Relaxed structures: P21/c Pd7Se2(100) on R-3m PtCoO2(01-12)

2 cells of Pd7Se2(100) on 6 of PtCoO2(01-12), with [010] along [2-1-10]; the film is strained by +5.0% and −2.3% in the plane and −2.0% along its normal. The learned potential PET-MAD placed the film on the substrate, for up to three pairs of terminations. DFT then relaxed up to 6 Å on each side of the interface, with the rest of the substrate held and the rest of the film rigid, and the same atoms of each slab alone.

The interface (30 Co, 60 O, 84 Pd, 30 Pt and 24 Se atoms), relaxed in r2SCAN+rVV10:
228
Lattice="5.6307 0 0 0 18.4746 0 0 0 40.32" pbc="T T F"
O 1.41 2.413 6.715
O 4.225 2.413 6.715
O 1.41 8.571 6.715
O 4.225 8.571 6.715
O 1.41 14.73 6.715
O 4.225 14.73 6.715
Co 0.003 3.49 7.226
Co 2.818 3.49 7.226
Co 0.003 9.648 7.226
Co 2.818 9.648 7.226
Co 0.003 15.806 7.226
Co 2.818 15.806 7.226
Pt 1.409 0.534 7.27
Pt 4.224 0.534 7.27
Pt 1.409 6.692 7.27
Pt 4.224 6.692 7.27
Pt 1.409 12.851 7.27
Pt 4.224 12.851 7.27
O 1.41 4.723 7.682
O 4.226 4.723 7.682
O 1.41 10.881 7.682
O 4.226 10.881 7.682
O 1.41 17.039 7.682
O 4.226 17.039 7.682
O 0.001 3.092 9.03
O 2.816 3.092 9.03
O 0.001 9.25 9.03
O 2.816 9.25 9.03
O 0.001 15.408 9.03
O 2.816 15.408 9.03
Co 1.408 4.237 9.53
Co 4.223 4.237 9.53
Co 1.408 10.395 9.53
Co 4.223 10.395 9.53
Co 1.408 16.554 9.53
Co 4.223 16.554 9.53
Pt 2.814 1.155 9.574
Pt 5.63 1.155 9.574
Pt 2.814 7.313 9.574
Pt 5.63 7.313 9.574
Pt 2.814 13.471 9.574
Pt 5.63 13.471 9.574
O 0 5.376 10.068
O 2.816 5.376 10.068
O 0 11.535 10.068
O 2.816 11.535 10.068
O 0 17.693 10.068
O 2.816 17.693 10.068
O 1.409 3.728 11.358
O 4.224 3.728 11.358
O 1.409 9.886 11.358
O 4.224 9.886 11.358
O 1.409 16.044 11.358
O 4.224 16.044 11.358
Pt 1.408 1.792 11.88
Pt 4.223 1.792 11.88
Co 0 4.871 11.88
Co 2.815 4.871 11.88
Pt 1.408 7.95 11.88
Pt 4.223 7.95 11.88
Co 0 11.029 11.88
Co 2.815 11.029 11.88
Pt 1.408 14.108 11.88
Pt 4.223 14.108 11.88
Co 0 17.187 11.88
Co 2.815 17.187 11.88
O 1.411 6.022 12.407
O 4.225 6.022 12.402
O 1.408 12.181 12.402
O 4.226 12.181 12.401
O 1.406 18.34 12.397
O 4.22 18.34 12.399
O 0.017 4.373 13.706
O 2.829 4.37 13.703
O 0.013 10.529 13.704
O 2.828 10.533 13.702
O 2.797 16.69 13.7
O 5.613 16.687 13.698
Pt 2.799 2.439 14.21
Pt 5.629 2.443 14.216
Co 1.43 5.518 14.246
Co 4.246 5.526 14.239
Pt 0.025 8.596 14.211
Pt 2.836 8.6 14.213
Co 1.417 11.684 14.238
Co 4.242 11.686 14.237
Pt 2.808 14.756 14.2
Pt 5.629 14.753 14.215
Co 1.386 17.843 14.227
Co 4.2 17.842 14.232
O 5.604 0.518 14.722
O 0.034 6.671 14.738
O 2.839 6.677 14.748
O 2.826 12.833 14.72
O 2.79 0.519 14.753
O 0.014 12.833 14.765
O 4.189 17.348 16.046
O 1.357 17.352 16.034
O 1.436 5.027 16.084
O 4.273 5.04 16.054
O 1.432 11.195 16.055
O 4.267 11.199 16.054
Pt 4.215 3.079 16.5
Pt 1.482 9.252 16.53
Pt 4.261 9.256 16.522
Pt 1.375 15.41 16.526
Pt 4.205 15.395 16.499
Co 2.769 0.007 16.598
Co 5.591 0.055 16.567
Pt 1.393 3.066 16.603
Co 0.048 6.236 16.585
Co 2.866 6.196 16.597
Co 2.849 12.343 16.56
Co 0.037 12.37 16.643
O 4.237 13.486 17.039
O 1.366 1.132 17.113
O 4.169 1.165 17.06
O 1.481 7.332 17.092
O 4.275 7.343 17.059
O 1.444 13.499 17.073
Pd 2.736 4.572 18.582
Pd 3.022 10.735 18.607
Pd 2.622 16.557 18.649
Pd 0.131 9.443 18.817
Pd 2.743 13.703 18.796
Pd 0.638 0.03 18.915
Pd 5.452 15.84 18.867
Pd 4.875 6.47 18.983
Pd 3.762 1.917 19.069
Pd 1.972 7.291 19.259
Pd 0.653 11.958 19.284
Pd 0.941 2.702 19.502
Se 4.768 4.244 19.906
Se 4.088 18.017 19.904
Se 4.752 13.647 20.033
Se 3.85 8.708 20.104
Pd 1.164 5.209 20.874
Pd 1.895 9.879 20.935
Pd 1.262 14.557 20.897
Pd 2.194 0.624 21.044
Pd 2.979 12.455 21.285
Pd 0.242 17.14 21.341
Pd 3.077 3.274 21.377
Pd 0.146 7.83 21.398
Pd 4.927 10.601 21.549
Pd 5.08 1.385 21.611
Pd 3.805 5.974 21.608
Pd 3.885 15.263 21.643
Se 1.44 2.157 22.83
Se 1.772 6.732 22.81
Se 1.411 11.384 22.815
Pd 5.368 13.191 22.825
Se 1.802 16.019 22.814
Pd 5.409 4.005 22.883
Pd 3.436 8.602 22.866
Pd 3.564 17.799 22.911
Pd 2.468 4.553 23.846
Pd 0.764 9.168 23.846
Pd 2.468 13.79 23.846
Pd 0.764 18.405 23.846
Pd 3.583 1.923 24.152
Pd 5.285 6.535 24.151
Pd 3.583 11.161 24.152
Pd 5.285 15.773 24.151
Pd 0.623 2.503 25.158
Se 4.554 4.324 25.207
Pd 2.615 7.119 25.157
Se 4.309 8.943 25.206
Pd 0.623 11.741 25.158
Se 4.554 13.562 25.207
Pd 2.615 16.357 25.157
Se 4.309 18.18 25.206
Pd 2.144 0.428 26.29
Pd 1.093 5.045 26.29
Pd 2.144 9.665 26.29
Pd 1.093 14.282 26.29
Pd 3.025 3.065 26.727
Pd 0.211 7.683 26.722
Pd 3.025 12.303 26.727
Pd 0.211 16.921 26.722
Pd 4.957 1.081 27.149
Pd 4.957 10.318 27.149
Pd 3.907 5.703 27.151
Pd 3.907 14.94 27.151
Se 1.493 1.799 28.238
Se 1.741 6.421 28.236
Se 1.493 11.037 28.238
Se 1.741 15.658 28.236
Pd 5.433 3.626 28.283
Pd 3.435 8.244 28.285
Pd 5.433 12.863 28.283
Pd 3.435 17.482 28.285
Pd 2.478 4.235 29.275
Pd 0.75 8.852 29.277
Pd 2.478 13.472 29.275
Pd 0.75 18.089 29.277
Pd 3.617 1.587 29.575
Pd 5.248 6.202 29.576
Pd 3.617 10.824 29.575
Pd 5.248 15.439 29.576
Pd 0.697 2.231 30.574
Pd 2.531 6.849 30.573
Pd 0.697 11.468 30.574
Pd 2.531 16.087 30.573
Se 4.541 3.949 30.66
Se 4.319 8.565 30.661
Se 4.541 13.186 30.66
Se 4.319 17.803 30.661
Pd 2.139 0.192 31.698
Pd 1.096 4.811 31.699
Pd 2.139 9.43 31.698
Pd 1.096 14.048 31.699
Pd 2.973 2.799 32.217
Pd 0.257 7.417 32.218
Pd 2.973 12.036 32.217
Pd 0.257 16.654 32.218
Pd 4.946 0.794 32.502
Pd 3.913 5.415 32.498
Pd 4.946 10.031 32.502
Pd 3.913 14.652 32.498
Pd 5.453 3.266 33.427
Pd 3.409 7.886 33.433
Pd 5.453 12.504 33.427
Pd 3.409 17.123 33.433
Se 1.436 1.49 33.652
Se 1.794 6.11 33.657
Se 1.436 10.728 33.652
Se 1.794 15.347 33.657

The strained slab of P21/c Pd7Se2(100) alone (84 Pd and 24 Se atoms), relaxed in r2SCAN+rVV10:
108
Lattice="5.6307 0 0 0 18.4746 0 0 0 28" pbc="T T F"
Pd 0.743 0.189 6.555
Pd 2.546 4.808 6.563
Pd 0.728 9.433 6.568
Pd 2.552 14.05 6.56
Pd 3.692 2.056 6.783
Pd 5.21 6.677 6.784
Pd 3.698 11.301 6.787
Pd 5.227 15.916 6.783
Se 4.729 4.345 7.35
Se 4.175 8.966 7.349
Pd 0.91 2.766 7.398
Pd 2.365 7.385 7.398
Pd 0.913 12.011 7.404
Se 4.731 13.591 7.36
Pd 2.38 16.629 7.403
Se 4.195 18.206 7.359
Pd 2.24 0.668 8.761
Pd 1.036 5.285 8.759
Pd 2.244 9.904 8.759
Pd 1.05 14.526 8.761
Pd 3.091 3.389 9.11
Pd 0.188 8.007 9.11
Pd 3.09 12.623 9.117
Pd 0.196 17.244 9.114
Pd 5.036 1.42 9.366
Pd 3.872 6.041 9.369
Pd 5.04 10.658 9.368
Pd 3.882 15.274 9.365
Se 1.482 2.192 10.555
Se 1.801 6.811 10.553
Se 1.48 11.424 10.557
Se 1.806 16.047 10.555
Pd 5.369 3.972 10.668
Pd 3.542 8.595 10.671
Pd 5.376 13.212 10.668
Pd 3.544 17.829 10.668
Pd 2.494 4.576 11.611
Pd 0.789 9.191 11.611
Pd 2.494 13.813 11.611
Pd 0.789 18.428 11.611
Pd 3.609 1.946 11.916
Pd 5.311 6.559 11.916
Pd 3.609 11.184 11.916
Pd 5.311 15.796 11.916
Pd 0.649 2.527 12.923
Pd 2.641 7.143 12.922
Pd 0.649 11.764 12.923
Pd 2.641 16.38 12.922
Se 4.58 4.348 12.972
Se 4.334 8.966 12.971
Se 4.58 13.585 12.972
Se 4.334 18.203 12.971
Pd 2.169 0.451 14.055
Pd 1.119 5.068 14.055
Pd 2.169 9.688 14.055
Pd 1.119 14.305 14.055
Pd 3.051 3.088 14.492
Pd 0.236 7.706 14.487
Pd 3.051 12.326 14.492
Pd 0.236 16.944 14.487
Pd 4.983 1.104 14.914
Pd 3.933 5.726 14.916
Pd 4.983 10.342 14.914
Pd 3.933 14.964 14.916
Se 1.518 1.823 16.003
Pd 5.459 3.649 16.048
Se 1.767 6.444 16.001
Se 1.518 11.06 16.003
Pd 5.459 12.886 16.048
Se 1.767 15.681 16.001
Pd 3.46 8.268 16.05
Pd 3.46 17.505 16.05
Pd 2.504 4.258 17.04
Pd 0.776 8.875 17.041
Pd 2.504 13.495 17.04
Pd 0.776 18.113 17.041
Pd 3.643 1.61 17.34
Pd 5.273 6.225 17.341
Pd 3.643 10.847 17.34
Pd 5.273 15.462 17.341
Pd 0.723 2.254 18.339
Pd 2.557 6.872 18.338
Pd 0.723 11.491 18.339
Pd 2.557 16.11 18.338
Se 4.567 3.972 18.425
Se 4.345 8.589 18.426
Se 4.567 13.21 18.425
Se 4.345 17.826 18.426
Pd 2.165 0.216 19.463
Pd 1.122 4.834 19.464
Pd 2.165 9.453 19.463
Pd 1.122 14.071 19.464
Pd 2.999 2.822 19.982
Pd 0.282 7.44 19.983
Pd 2.999 12.06 19.982
Pd 0.282 16.677 19.983
Pd 4.972 0.817 20.267
Pd 3.939 5.438 20.263
Pd 4.972 10.054 20.267
Pd 3.939 14.675 20.263
Pd 5.478 3.289 21.192
Pd 3.434 7.909 21.198
Pd 5.478 12.527 21.192
Pd 3.434 17.146 21.198
Se 1.462 1.514 21.417
Se 1.819 6.133 21.422
Se 1.462 10.751 21.417
Se 1.819 15.37 21.422

The interface (30 Co, 60 O, 84 Pd, 30 Pt and 24 Se atoms), relaxed in r2SCAN+rVV10:
228
Lattice="5.6307 0 0 0 18.4746 0 0 0 40.32" pbc="T T F"
O 1.41 2.413 6.599
O 4.225 2.413 6.599
O 1.41 8.571 6.599
O 4.225 8.571 6.599
O 1.41 14.73 6.599
O 4.225 14.73 6.599
Co 0.003 3.49 7.11
Co 2.818 3.49 7.11
Co 0.003 9.648 7.11
Co 2.818 9.648 7.11
Co 0.003 15.806 7.11
Co 2.818 15.806 7.11
Pt 1.409 0.534 7.154
Pt 4.224 0.534 7.154
Pt 1.409 6.692 7.154
Pt 4.224 6.692 7.154
Pt 1.409 12.851 7.154
Pt 4.224 12.851 7.154
O 1.41 4.723 7.566
O 4.226 4.723 7.566
O 1.41 10.881 7.566
O 4.226 10.881 7.566
O 1.41 17.039 7.566
O 4.226 17.039 7.566
O 0.001 3.092 8.915
O 2.816 3.092 8.915
O 0.001 9.25 8.915
O 2.816 9.25 8.915
O 0.001 15.408 8.915
O 2.816 15.408 8.915
Co 1.408 4.237 9.414
Co 4.223 4.237 9.414
Co 1.408 10.395 9.414
Co 4.223 10.395 9.414
Co 1.408 16.554 9.414
Co 4.223 16.554 9.414
Pt 2.814 1.155 9.458
Pt 5.63 1.155 9.458
Pt 2.814 7.313 9.458
Pt 5.63 7.313 9.458
Pt 2.814 13.471 9.458
Pt 5.63 13.471 9.458
O 0 5.376 9.952
O 2.816 5.376 9.952
O 0 11.535 9.952
O 2.816 11.535 9.952
O 0 17.693 9.952
O 2.816 17.693 9.952
O 1.409 3.728 11.242
O 4.224 3.728 11.242
O 1.409 9.886 11.242
O 4.224 9.886 11.242
O 1.409 16.044 11.242
O 4.224 16.044 11.242
Pt 1.408 1.792 11.764
Pt 4.223 1.792 11.764
Co 0 4.871 11.764
Co 2.815 4.871 11.764
Pt 1.408 7.95 11.764
Pt 4.223 7.95 11.764
Co 0 11.029 11.764
Co 2.815 11.029 11.764
Pt 1.408 14.108 11.764
Pt 4.223 14.108 11.764
Co 0 17.187 11.764
Co 2.815 17.187 11.764
O 1.406 6.022 12.288
O 4.22 6.021 12.289
O 1.409 12.18 12.279
O 4.223 12.18 12.279
O 1.41 18.339 12.292
O 4.225 18.34 12.289
O 2.797 4.365 13.583
O 5.617 4.365 13.584
O 0.004 10.528 13.583
O 2.816 10.527 13.586
O 0.014 16.689 13.585
O 2.831 16.689 13.585
Pt 0.006 2.427 14.087
Pt 2.81 2.428 14.082
Co 1.386 5.517 14.126
Co 4.201 5.517 14.128
Pt 2.802 8.598 14.112
Pt 5.618 8.596 14.092
Co 1.414 11.685 14.11
Co 4.227 11.683 14.11
Pt 0.012 14.752 14.08
Pt 2.828 14.753 14.081
Co 1.423 17.837 14.134
Co 4.244 17.839 14.13
O 2.832 0.509 14.647
O 2.795 6.67 14.636
O 5.601 6.672 14.614
O 0.004 12.835 14.604
O 2.826 12.832 14.608
O 0.023 0.508 14.653
O 1.365 5.018 15.946
O 1.419 11.207 15.916
O 4.225 11.206 15.92
O 4.272 17.312 15.929
O 4.18 5.03 15.959
O 1.439 17.324 15.952
Pt 4.17 3.054 16.344
Pt 1.398 3.02 16.397
Pt 1.393 9.284 16.443
Pt 4.184 9.282 16.435
Pt 4.268 15.33 16.386
Pt 1.464 15.36 16.387
Co 0.038 0.001 16.534
Co 2.77 6.222 16.477
Co 5.592 6.227 16.458
Co 0.008 12.369 16.457
Co 2.829 12.377 16.472
Co 2.852 18.457 16.498
O 4.238 1.15 16.948
O 1.436 13.472 16.9
O 1.474 1.121 17.004
O 1.373 7.347 16.963
O 4.169 7.351 16.968
O 4.237 13.455 16.983
Pd 5.484 10.765 18.433
Pd 3.07 16.58 18.434
Pd 5.283 2.248 18.569
Pd 1.151 5.997 18.634
Pd 0.17 15.333 18.729
Pd 2.625 11.433 18.778
Pd 2.575 2.567 18.873
Se 5.44 17.715 18.866
Pd 4.057 6.773 19.016
Se 0.085 8.519 19.522
Se 0.751 13.003 19.517
Se 0.729 3.934 19.747
Pd 2.862 14.187 20.095
Pd 3.614 0.207 20.204
Pd 3.604 9.424 20.318
Pd 2.891 4.802 20.438
Pd 1.569 16.742 20.682
Pd 0.859 0.888 20.797
Pd 4.551 12.097 20.813
Pd 1.805 7.489 20.876
Pd 4.522 2.808 21.093
Pd 0.937 10.232 21.086
Pd 5.395 5.653 21.206
Pd 5.324 14.784 21.288
Se 3.177 15.621 22.129
Se 2.849 1.488 22.18
Pd 1.39 12.826 22.203
Pd 1.349 3.483 22.32
Se 3.294 6.314 22.329
Pd 4.985 8.197 22.318
Se 2.994 10.933 22.26
Pd 4.917 17.447 22.285
Pd 2.263 8.783 23.329
Pd 3.972 13.409 23.32
Pd 2.247 17.884 23.289
Pd 3.95 4.135 23.395
Pd 5.082 1.478 23.596
Pd 1.153 6.09 23.596
Pd 5.082 10.715 23.596
Pd 1.153 15.327 23.596
Pd 2.123 2.058 24.602
Pd 4.114 6.674 24.602
Pd 2.123 11.295 24.602
Pd 4.114 15.911 24.602
Se 0.423 3.879 24.651
Se 0.177 8.497 24.651
Se 0.423 13.116 24.651
Se 0.177 17.735 24.651
Pd 2.593 4.599 25.734
Pd 3.643 9.22 25.734
Pd 2.593 13.836 25.734
Pd 3.643 18.457 25.734
Pd 4.525 2.62 26.172
Pd 1.71 7.238 26.166
Pd 4.525 11.857 26.172
Pd 1.71 16.475 26.166
Pd 0.826 0.636 26.594
Pd 5.406 5.258 26.596
Pd 0.826 9.873 26.594
Pd 5.406 14.495 26.596
Se 2.992 1.354 27.682
Pd 1.302 3.18 27.728
Se 3.24 5.976 27.68
Pd 4.934 7.799 27.73
Se 2.992 10.591 27.682
Pd 1.302 12.418 27.728
Se 3.24 15.213 27.68
Pd 4.934 17.036 27.73
Pd 3.967 3.758 28.738
Pd 2.263 8.373 28.738
Pd 3.967 12.995 28.738
Pd 2.263 17.61 28.738
Pd 5.117 1.121 28.993
Pd 1.118 5.735 28.992
Pd 5.117 10.359 28.993
Pd 1.118 14.972 28.992
Pd 2.173 1.742 30.004
Pd 4.059 6.361 30.002
Pd 2.173 10.979 30.004
Pd 4.059 15.598 30.002
Se 0.467 3.566 30.104
Se 0.131 8.186 30.105
Se 0.467 12.803 30.104
Se 0.131 17.423 30.105
Pd 2.572 4.319 31.244
Pd 3.66 8.935 31.245
Pd 2.572 13.556 31.244
Pd 3.66 18.172 31.245
Pd 4.519 2.303 31.48
Pd 1.709 6.922 31.479
Pd 4.519 11.54 31.48
Pd 1.709 16.159 31.479
Pd 0.849 0.372 31.958
Pd 5.378 4.991 31.955
Pd 0.849 9.61 31.958
Pd 5.378 14.228 31.955
Pd 1.099 2.861 33.044
Pd 5.131 7.472 33.049
Pd 1.099 12.098 33.044
Pd 5.131 16.71 33.049
Se 2.938 1.27 33.224
Se 3.288 5.891 33.227
Se 2.938 10.507 33.224
Se 3.288 15.128 33.227
Pd 3.763 3.557 33.753
Pd 2.465 8.174 33.756
Pd 3.763 12.794 33.753
Pd 2.465 17.411 33.756

The strained slab of P21/c Pd7Se2(100) alone (84 Pd and 24 Se atoms), relaxed in r2SCAN+rVV10:
108
Lattice="5.6307 0 0 0 18.4746 0 0 0 28.8" pbc="T T F"
Pd 5.255 1.734 6.8
Pd 1.004 6.349 6.801
Pd 5.26 10.972 6.802
Pd 1.009 15.591 6.801
Se 0.519 4.028 7.353
Se 0.11 8.648 7.351
Se 0.524 13.268 7.352
Se 0.112 17.887 7.353
Pd 2.33 2.428 7.486
Pd 3.932 7.045 7.486
Pd 2.333 11.666 7.486
Pd 3.934 16.285 7.487
Pd 3.649 0.291 8.597
Pd 2.613 4.91 8.597
Pd 3.651 9.528 8.596
Pd 2.617 14.147 8.596
Pd 4.541 2.992 9.071
Pd 1.721 7.612 9.068
Pd 4.542 12.229 9.071
Pd 1.723 16.848 9.071
Pd 0.853 0.987 9.309
Pd 5.41 5.606 9.312
Pd 0.855 10.225 9.31
Pd 5.412 14.842 9.309
Se 2.972 1.743 10.465
Pd 1.271 3.543 10.547
Se 3.291 6.365 10.463
Pd 4.994 8.165 10.548
Se 2.973 10.98 10.465
Pd 1.272 12.781 10.547
Se 3.293 15.6 10.464
Pd 4.993 17.401 10.548
Pd 3.972 4.193 11.55
Pd 2.292 8.808 11.552
Pd 3.972 13.429 11.551
Pd 2.292 18.046 11.553
Pd 5.098 1.525 11.829
Pd 1.169 6.138 11.828
Pd 5.098 10.763 11.829
Pd 1.169 15.375 11.828
Pd 2.139 2.106 12.835
Pd 4.13 6.721 12.834
Pd 2.139 11.343 12.835
Pd 4.13 15.959 12.834
Se 0.439 3.926 12.884
Se 0.193 8.545 12.883
Se 0.439 13.164 12.884
Se 0.193 17.782 12.883
Pd 3.659 0.03 13.967
Pd 2.609 4.647 13.967
Pd 3.659 9.267 13.967
Pd 2.609 13.884 13.967
Pd 4.541 2.667 14.404
Pd 1.726 7.285 14.399
Pd 4.541 11.905 14.404
Pd 1.726 16.523 14.399
Pd 0.842 0.683 14.826
Pd 5.422 5.305 14.828
Pd 0.842 9.921 14.826
Pd 5.422 14.543 14.828
Se 3.008 1.402 15.915
Se 3.256 6.023 15.913
Se 3.008 10.639 15.915
Se 3.256 15.26 15.913
Pd 1.318 3.228 15.96
Pd 4.95 7.846 15.962
Pd 1.318 12.465 15.96
Pd 4.95 17.084 15.962
Pd 3.983 3.805 16.97
Pd 2.279 8.42 16.97
Pd 3.983 13.043 16.97
Pd 2.279 17.658 16.97
Pd 5.133 1.169 17.225
Pd 1.134 5.782 17.225
Pd 5.133 10.406 17.225
Pd 1.134 15.02 17.225
Pd 2.189 1.789 18.236
Pd 4.074 6.408 18.235
Pd 2.189 11.027 18.236
Pd 4.074 15.646 18.235
Se 0.483 3.613 18.337
Se 0.147 8.233 18.338
Se 0.483 12.851 18.337
Se 0.147 17.47 18.338
Pd 2.588 4.366 19.476
Pd 3.676 8.982 19.477
Pd 2.588 13.603 19.476
Pd 3.676 18.22 19.477
Pd 4.535 2.35 19.712
Pd 1.724 6.97 19.711
Pd 4.535 11.588 19.712
Pd 1.724 16.207 19.711
Pd 0.865 0.42 20.191
Pd 5.394 5.038 20.188
Pd 0.865 9.657 20.191
Pd 5.394 14.276 20.188
Pd 1.115 2.908 21.277
Pd 5.147 7.52 21.281
Pd 1.115 12.146 21.277
Pd 5.147 16.757 21.281
Se 2.954 1.317 21.457
Se 3.304 5.938 21.459
Se 2.954 10.555 21.457
Se 3.304 15.176 21.459
Pd 3.779 3.604 21.986
Pd 2.481 8.221 21.988
Pd 3.779 12.842 21.986
Pd 2.481 17.458 21.988

The interface (30 Co, 60 O, 84 Pd, 30 Pt and 24 Se atoms), relaxed in r2SCAN+rVV10:
228
Lattice="5.6307 0 0 0 18.4746 0 0 0 40.32" pbc="T T F"
O 1.41 2.413 6.726
O 4.225 2.413 6.726
O 1.41 8.571 6.726
O 4.225 8.571 6.726
O 1.41 14.73 6.726
O 4.225 14.73 6.726
Co 0.003 3.49 7.237
Co 2.818 3.49 7.237
Co 0.003 9.648 7.237
Co 2.818 9.648 7.237
Co 0.003 15.806 7.237
Co 2.818 15.806 7.237
Pt 1.409 0.534 7.281
Pt 4.224 0.534 7.281
Pt 1.409 6.692 7.281
Pt 4.224 6.692 7.281
Pt 1.409 12.851 7.281
Pt 4.224 12.851 7.281
O 1.41 4.723 7.693
O 4.226 4.723 7.693
O 1.41 10.881 7.693
O 4.226 10.881 7.693
O 1.41 17.039 7.693
O 4.226 17.039 7.693
O 0.001 3.092 9.041
O 2.816 3.092 9.041
O 0.001 9.25 9.041
O 2.816 9.25 9.041
O 0.001 15.408 9.041
O 2.816 15.408 9.041
Co 1.408 4.237 9.541
Co 4.223 4.237 9.541
Co 1.408 10.395 9.541
Co 4.223 10.395 9.541
Co 1.408 16.554 9.541
Co 4.223 16.554 9.541
Pt 2.814 1.155 9.585
Pt 5.63 1.155 9.585
Pt 2.814 7.313 9.585
Pt 5.63 7.313 9.585
Pt 2.814 13.471 9.585
Pt 5.63 13.471 9.585
O 0 5.376 10.079
O 2.816 5.376 10.079
O 0 11.535 10.079
O 2.816 11.535 10.079
O 0 17.693 10.079
O 2.816 17.693 10.079
O 1.409 3.728 11.369
O 4.224 3.728 11.369
O 1.409 9.886 11.369
O 4.224 9.886 11.369
O 1.409 16.044 11.369
O 4.224 16.044 11.369
Pt 1.408 1.792 11.891
Pt 4.223 1.792 11.891
Co 0 4.871 11.891
Co 2.815 4.871 11.891
Pt 1.408 7.95 11.891
Pt 4.223 7.95 11.891
Co 0 11.029 11.891
Co 2.815 11.029 11.891
Pt 1.408 14.108 11.891
Pt 4.223 14.108 11.891
Co 0 17.187 11.891
Co 2.815 17.187 11.891
O 1.409 6.023 12.411
O 4.225 6.022 12.417
O 1.408 12.179 12.417
O 4.222 12.179 12.413
O 1.405 18.338 12.413
O 4.222 18.34 12.407
O 0.012 4.37 13.709
O 2.828 4.371 13.716
O 2.811 10.52 13.71
O 5.629 10.523 13.712
O 2.805 16.685 13.707
O 5.618 16.687 13.708
Pt 0.002 2.43 14.206
Pt 2.812 2.44 14.235
Co 1.423 5.519 14.246
Pt 0.017 8.59 14.22
Pt 2.82 8.586 14.211
Co 4.22 11.676 14.248
Pt 2.808 14.749 14.211
Pt 5.622 14.747 14.195
Co 4.212 17.846 14.242
Co 4.24 5.519 14.255
Co 1.397 11.67 14.257
Co 1.388 17.84 14.252
O 2.794 0.512 14.74
O 5.627 12.826 14.745
O 5.62 0.523 14.764
O 0.017 6.669 14.758
O 2.833 6.665 14.758
O 2.804 12.822 14.753
O 4.187 17.356 16.038
O 1.448 5.019 16.053
O 4.251 5.021 16.078
O 1.377 11.177 16.091
O 4.22 11.181 16.065
O 1.375 17.353 16.077
Pt 4.201 3.048 16.535
Pt 4.269 9.198 16.479
Pt 1.402 15.4 16.483
Pt 4.186 15.398 16.488
Co 5.595 0.018 16.642
Co 2.776 0.062 16.581
Pt 1.434 3.048 16.562
Co 0.053 6.2 16.605
Co 2.845 6.218 16.594
Pt 1.412 9.212 16.558
Co 2.799 12.361 16.58
Co 5.59 12.382 16.615
O 4.264 7.297 17.046
O 1.424 13.503 17.04
O 4.157 13.514 17.024
O 1.396 1.148 17.15
O 4.163 1.149 17.102
O 1.45 7.313 17.118
Pd 2.937 9.986 18.628
Pd 1.227 5.077 18.686
Se 5.098 3.463 18.833
Se 5.112 17.218 18.76
Pd 3.256 0.352 19.003
Se 5.359 12.282 18.983
Pd 1.177 14.339 19.019
Se 4.602 8.362 19.45
Pd 2.466 7.231 19.732
Pd 1.732 2.585 19.766
Pd 2.896 16.347 19.8
Pd 1.827 11.933 20.058
Pd 3.796 13.752 20.229
Pd 3.56 4.64 20.272
Pd 0.846 18.405 20.414
Pd 0.897 9.312 20.471
Pd 5.556 6.435 20.632
Pd 4.589 1.972 20.72
Pd 4.427 11.02 20.778
Pd 5.561 15.819 20.812
Se 2.156 14.972 21.681
Se 2.388 1.276 21.759
Se 2.097 5.827 21.788
Pd 3.989 17.869 21.848
Pd 0.475 3.96 21.886
Pd 4.032 8.477 21.879
Pd 0.363 13.239 21.922
Se 2.371 10.445 21.99
Pd 3.143 3.37 22.886
Pd 1.357 7.941 22.911
Pd 3.1 12.687 22.886
Pd 1.409 17.156 22.919
Pd 0.314 1.383 23.161
Pd 4.195 6 23.166
Pd 0.23 10.644 23.213
Pd 4.15 15.325 23.187
Pd 3.253 0.813 24.197
Se 5.192 3.607 24.246
Pd 1.261 5.428 24.197
Se 4.947 8.226 24.246
Pd 3.253 10.05 24.197
Se 5.192 12.845 24.246
Pd 1.261 14.666 24.197
Se 4.947 17.464 24.246
Pd 1.731 2.887 25.329
Pd 2.781 7.504 25.329
Pd 1.731 12.124 25.329
Pd 2.781 16.741 25.329
Pd 0.848 0.249 25.761
Pd 3.663 4.867 25.767
Pd 0.848 9.486 25.761
Pd 3.663 14.104 25.767
Pd 4.545 2.229 26.191
Pd 5.595 6.851 26.189
Pd 4.545 11.466 26.191
Pd 5.595 16.088 26.189
Se 2.379 1.511 27.275
Pd 0.44 4.306 27.323
Se 2.131 6.133 27.277
Pd 4.073 8.925 27.325
Se 2.379 10.748 27.275
Pd 0.44 13.543 27.323
Se 2.131 15.37 27.277
Pd 4.073 18.162 27.325
Pd 3.106 3.729 28.333
Pd 1.402 8.351 28.333
Pd 3.106 12.966 28.333
Pd 1.402 17.588 28.333
Pd 0.292 1.746 28.638
Pd 4.221 6.358 28.638
Pd 0.292 10.983 28.638
Pd 4.221 15.595 28.638
Pd 3.141 1.113 29.589
Pd 1.369 5.729 29.589
Pd 3.141 10.35 29.589
Pd 1.369 14.966 29.589
Se 5.239 3.96 29.693
Se 4.898 8.579 29.692
Se 5.239 13.197 29.693
Se 4.898 17.817 29.692
Pd 1.682 3.189 30.907
Pd 2.828 7.808 30.905
Pd 1.682 12.427 30.907
Pd 2.828 17.045 30.905
Pd 0.867 0.551 31.129
Pd 3.64 5.169 31.133
Pd 0.867 9.788 31.129
Pd 3.64 14.406 31.133
Pd 4.466 2.47 31.468
Pd 0.04 7.087 31.463
Pd 4.466 11.707 31.468
Pd 0.04 16.324 31.463
Pd 0.211 4.589 32.83
Pd 4.298 9.207 32.83
Pd 0.211 13.826 32.83
Pd 4.298 18.444 32.83
Se 2.497 1.583 32.895
Se 2.016 6.201 32.897
Se 2.497 10.82 32.895
Se 2.016 15.439 32.897
Pd 3.084 3.903 33.48
Pd 1.418 8.518 33.477
Pd 3.084 13.14 33.48
Pd 1.418 17.755 33.477
Pd 0.29 1.997 33.679
Pd 4.226 6.619 33.68
Pd 0.29 11.235 33.679
Pd 4.226 15.857 33.68
